Relaxed structures from a DFT study of these cases:
- tetrakis(dimethylamido)hafnium adsorbed on a full inhibitor layer of pivalic acid (bound by tBuCOOH + OH* → C5H9O2* + H2O; 2.8 per nm²) on amorphous SiO2 with 4.1 OH per nm²
- the reaction O-H* + Hf(NMe2)4 → O-Hf(NMe2)3* + HNMe2 (Hf(NMe2)4 = tetrakis(dimethylamido)hafnium) at a full inhibitor layer of pivalic acid (bound by tBuCOOH + OH* → C5H9O2* + H2O; 2.8 per nm²) on amorphous SiO2 with 4.1 OH per nm²
- the reaction [C5H9O2]* + Hf(NMe2)4 → NMe2* + [C5H9O2]Hf(NMe2)3 (Hf(NMe2)4 = tetrakis(dimethylamido)hafnium) at a full inhibitor layer of pivalic acid (bound by tBuCOOH + OH* → C5H9O2* + H2O; 2.8 per nm²) on amorphous SiO2 with 4.1 OH per nm²
- tetrakis(dimethylamido)hafnium adsorbed on a full inhibitor layer of pivalic acid (bound by tBuCOOH + OH* → C5H9O2* + H2O; 2.8 per nm²), less one molecule per cell, on amorphous SiO2 with 4.1 OH per nm²
- the reaction O-H* + Hf(NMe2)4 → O-Hf(NMe2)3* + HNMe2 (Hf(NMe2)4 = tetrakis(dimethylamido)hafnium) at a full inhibitor layer of pivalic acid (bound by tBuCOOH + OH* → C5H9O2* + H2O; 2.8 per nm²), less one molecule per cell, on amorphous SiO2 with 4.1 OH per nm²
- the reaction [C5H9O2]* + Hf(NMe2)4 → NMe2* + [C5H9O2]Hf(NMe2)3 (Hf(NMe2)4 = tetrakis(dimethylamido)hafnium) at a full inhibitor layer of pivalic acid (bound by tBuCOOH + OH* → C5H9O2* + H2O; 2.8 per nm²), less one molecule per cell, on amorphous SiO2 with 4.1 OH per nm²

They can include metastable forms and reference structures, such as a clean host or a free molecule. Learned potentials proposed many of the starting structures, and made any amorphous part.

A slab (C12H33NO61Si29), relaxed in r2SCAN+rVV10 with the first 34 atoms held:
136
Lattice="12.0481 0 0 -0.1842 12.0409 0 0 0 30" pbc="T T F"
H 6.495 8.504 6
H 1.397 2.37 6.221
H 5.891 4.253 6.189
H 11.44 11.547 6.235
O 0.269 11.591 6.618
O 0.771 2.226 6.933
O 8.161 3.645 7.092
H 10.633 4.226 7.212
Si 6.606 3.958 7.436
Si 6.571 8.685 7.449
Si 0.771 0.764 7.654
O 7.192 10.182 7.744
H 2.94 4.14 7.884
Si 9.444 3.98 8.027
O 5.941 2.668 8.148
O 7.549 7.546 8.092
O 5.076 8.57 8.086
O 2.237 0.405 8.21
O 6.488 5.182 8.481
O 9.145 0.083 8.704
O 11.695 0.874 8.784
O 9.067 5.368 8.81
O 3.884 10.753 8.875
O 9.703 2.679 8.951
Si 7.654 6.183 8.968
Si 7.948 10.878 9.001
Si 3.326 0.06 9.346
Si 10.2 1.178 9.301
Si 4.285 9.267 9.312
O 8.806 9.659 9.647
O 2.968 8.441 9.835
O 6.863 11.426 10.101
O 5.329 9.28 10.562
O 2.308 11.819 10.685
Si 3.017 4.305 9.332
O 3.019 5.899 9.475
O 4.469 1.164 9.658
Si 5.36 2.513 9.663
O 4.386 3.747 9.989
O 1.807 3.609 10.157
O 7.306 6.462 10.514
Si 2.848 7.027 10.589
O 6.528 2.597 10.798
O 10.344 1.107 10.902
Si 9.188 9.469 11.215
O 1.409 6.792 11.3
O 11.729 3.296 11.542
O 10.661 10.031 11.481
O 4.133 7.04 11.594
Si 1.298 3.334 11.672
O 9.015 7.96 11.732
Si 7.099 11.491 11.705
O 9.028 3.18 11.758
Si 10.449 2.387 11.901
Si 4.986 8.397 11.924
Si 7.606 2.43 11.995
Si 7.684 7.055 11.963
Si 1.996 0.299 12.128
O 7.968 0.854 12.078
O 8.145 10.335 12.107
O 1.956 1.934 12.209
O 0.302 11.846 12.35
O 6.424 7.948 12.518
O 1.693 4.585 12.658
O 5.845 11.334 12.714
Si 1.159 6.133 12.774
Si 11.413 10.618 12.782
O 4.015 9.265 12.883
O 8.031 5.893 13.005
O 0.266 9.39 13.305
O 2.735 11.625 13.257
O 10.727 1.838 13.385
O 11.703 6.145 13.377
O 7.08 2.768 13.493
O 1.935 7.204 13.739
O 10.322 11.25 13.84
Si 3.367 10.294 13.957
H 5.759 5.379 14.212
H 7.77 10.005 14.21
Si 10.298 0.712 14.44
Si 1.135 8.502 14.355
Si 5.952 11.298 14.365
Si 8.477 5.822 14.577
O 9.128 4.333 14.741
H 2.014 1.844 14.845
Si 7.397 1.9 14.837
O 6.264 0.757 14.934
O 8.815 1.103 14.947
Si 11.276 6.535 14.938
O 9.694 6.872 14.907
O 2.276 9.52 14.881
O 7.165 10.364 14.867
O 4.545 10.765 14.942
H 5.143 6.764 15.13
C 5.792 5.88 15.18
O 0.052 7.89 15.38
H 1.754 3.462 15.526
N 7.15 6.259 15.523
O 11.419 0.725 15.667
H 9.217 4.076 15.678
C 2.05 2.438 15.759
H 5.368 5.195 15.927
H 11.428 4.524 16.047
O 11.761 5.437 16
H 3.083 2.445 16.113
O 7.132 2.842 16.131
C 11.802 1.864 16.272
O 11.077 2.836 16.269
H 1.451 11.826 16.295
C 7.254 6.91 16.814
H 6.648 7.823 16.831
C 1.15 1.835 16.858
H 8.287 7.183 17.023
C 1.612 0.416 17.183
C 7.691 3.095 17.338
H 5.191 1.862 17.406
O 8.652 3.815 17.439
H 7.246 0.432 17.536
H 2.622 0.456 17.595
H 6.904 6.252 17.622
H 0.874 3.742 17.87
H 0.777 11.982 17.919
C 1.194 2.726 18.1
H 5.095 3.418 18.248
C 5.483 2.399 18.308
C 7.52 0.94 18.462
C 7.004 2.391 18.491
H 2.217 2.761 18.477
H 8.606 0.907 18.571
H 0.552 2.332 18.89
H 5.018 1.909 19.167
H 7.075 0.389 19.293
C 7.4 3.064 19.802
H 7.059 4.1 19.828
H 8.481 3.065 19.931
H 6.946 2.53 20.638

A molecule (C11H27HfN3O2), relaxed in r2SCAN+rVV10:
44
C11H27HfN3O2
C -1.906 -2.801 -2.125
C -1.642 -1.336 -2.501
C -2.976 -0.582 -2.6
C -0.876 -1.248 -3.817
C -0.847 -0.709 -1.376
O 0.292 -0.183 -1.567
O -1.32 -0.697 -0.191
H -2.508 -3.271 -2.905
H -2.443 -2.868 -1.18
H -0.972 -3.358 -2.034
H -3.587 -1.03 -3.386
H -3.522 -0.633 -1.659
H -2.816 0.469 -2.852
H 0.079 -1.769 -3.753
H -1.467 -1.704 -4.613
H -0.673 -0.211 -4.086
Hf 0.447 0.346 0.608
C -0.156 -1.716 2.77
N 0.888 -1.081 1.99
C 2.198 -1.554 2.385
H -0.122 -2.81 2.665
H -0.066 -1.486 3.842
H -1.146 -1.394 2.438
H 2.975 -1.091 1.776
H 2.281 -2.644 2.264
H 2.411 -1.331 3.442
C 3.02 1.281 -1.108
N 2.234 1.135 0.092
C 2.885 1.707 1.256
H 2.496 0.842 -1.955
H 3.998 0.787 -1.012
H 3.216 2.34 -1.333
H 2.264 1.582 2.155
H 3.852 1.226 1.465
H 3.066 2.785 1.138
C -0.233 3.317 1.337
N -0.596 1.916 1.373
C -1.823 1.709 2.118
H 0.676 3.464 0.753
H -1.029 3.922 0.879
H -0.062 3.721 2.347
H -2.115 0.656 2.109
H -1.723 2.022 3.168
H -2.656 2.28 1.682
